Relaxed structures: In0.3125Ga0.6875As0.125Sb0.875/In0.25Al0.75Sb on GaSb(001)

Each layer is strained to the substrate's lattice, and an alloy is one quasirandom cell.

A superlattice of the two layers (Al17As3Ga15In16Sb45), relaxed in r2SCAN:
96
Lattice="8.6394 0 0 0 8.6394 0 0 0 37.9539" pbc="T T T"
Ga 8.569 4.377 0.735
Ga 4.383 8.617 0.748
Ga 4.387 4.329 0.803
In 8.59 8.596 0.774
Sb 2.138 4.35 2.167
Sb 2.27 8.608 2.284
Sb 6.498 4.422 2.394
Sb 6.377 8.511 2.455
In 2.14 2.2 3.898
In 6.501 2.157 4.001
In 2.246 6.431 4.009
Ga 6.393 6.454 4.103
Sb 4.284 2.252 5.624
As 4.382 6.393 5.562
Sb 8.587 6.492 5.624
Sb 0.04 2.123 5.709
Ga 8.637 4.33 7.138
Ga 4.324 4.433 7.056
In 4.242 8.541 7.129
Ga 0.094 8.605 7.232
Sb 6.451 4.34 8.617
Sb 2.187 4.355 8.607
As 2.091 8.618 8.697
Sb 6.555 8.629 8.711
Ga 2.161 2.092 10.077
Ga 2.145 6.56 10.089
Ga 6.465 2.19 10.156
Ga 6.474 6.457 10.177
Sb 0.003 2.243 11.649
Sb 0.015 6.415 11.621
Sb 4.287 6.512 11.639
Sb 4.305 2.129 11.662
Ga 4.293 4.334 13.127
Ga 0.01 4.361 13.233
Ga 4.323 8.624 13.218
In 8.613 8.619 13.285
Sb 2.198 4.348 14.704
Sb 6.42 4.423 14.696
Sb 2.269 8.619 14.832
Sb 6.347 8.53 14.88
In 6.429 2.213 16.372
In 2.219 2.206 16.453
In 2.302 6.439 16.546
Ga 6.339 6.418 16.455
Sb 8.515 6.385 17.955
Sb 8.611 2.252 18.059
As 4.458 6.449 18.102
Sb 4.361 2.178 18.204
Al 4.4 8.504 19.532
Al 4.386 4.447 19.586
Al 8.575 4.351 19.634
In 8.573 8.606 19.614
Sb 2.171 4.379 21.037
Sb 2.272 8.585 21.086
Sb 6.465 4.335 21.253
Sb 6.372 8.626 21.308
In 2.198 2.175 22.741
Al 6.447 2.172 22.819
Al 6.471 6.469 22.827
In 2.169 6.468 22.856
Sb 8.579 2.159 24.405
Sb 4.386 2.166 24.471
Sb 4.421 6.471 24.475
Sb 8.541 6.483 24.453
Al 8.605 0.006 25.977
Al 4.353 4.324 25.997
Al 8.603 4.316 25.974
Al 4.356 8.632 25.999
Sb 2.16 4.398 27.466
Sb 2.154 8.56 27.479
Sb 6.488 0.006 27.585
Sb 6.475 4.313 27.572
In 2.172 2.166 29.126
Al 6.469 2.166 29.119
Al 2.172 6.471 29.114
Al 6.473 6.472 29.115
Sb 8.634 6.401 30.639
Sb 8.543 2.238 30.721
Sb 4.332 6.49 30.693
Sb 4.419 2.145 30.77
Al 4.357 4.331 32.254
Al 8.591 4.339 32.3
Al 4.366 8.624 32.301
In 8.593 8.619 32.323
Sb 2.174 4.298 33.729
Sb 2.253 0.019 33.861
Sb 6.449 4.333 33.894
Sb 6.384 8.63 34.021
Al 6.451 2.199 35.502
In 2.212 6.432 35.495
Al 6.433 6.442 35.504
In 2.192 2.206 35.569
Sb 8.556 6.404 37.041
Sb 8.526 2.247 37.136
Sb 4.441 2.178 37.225
Sb 4.411 6.449 37.194
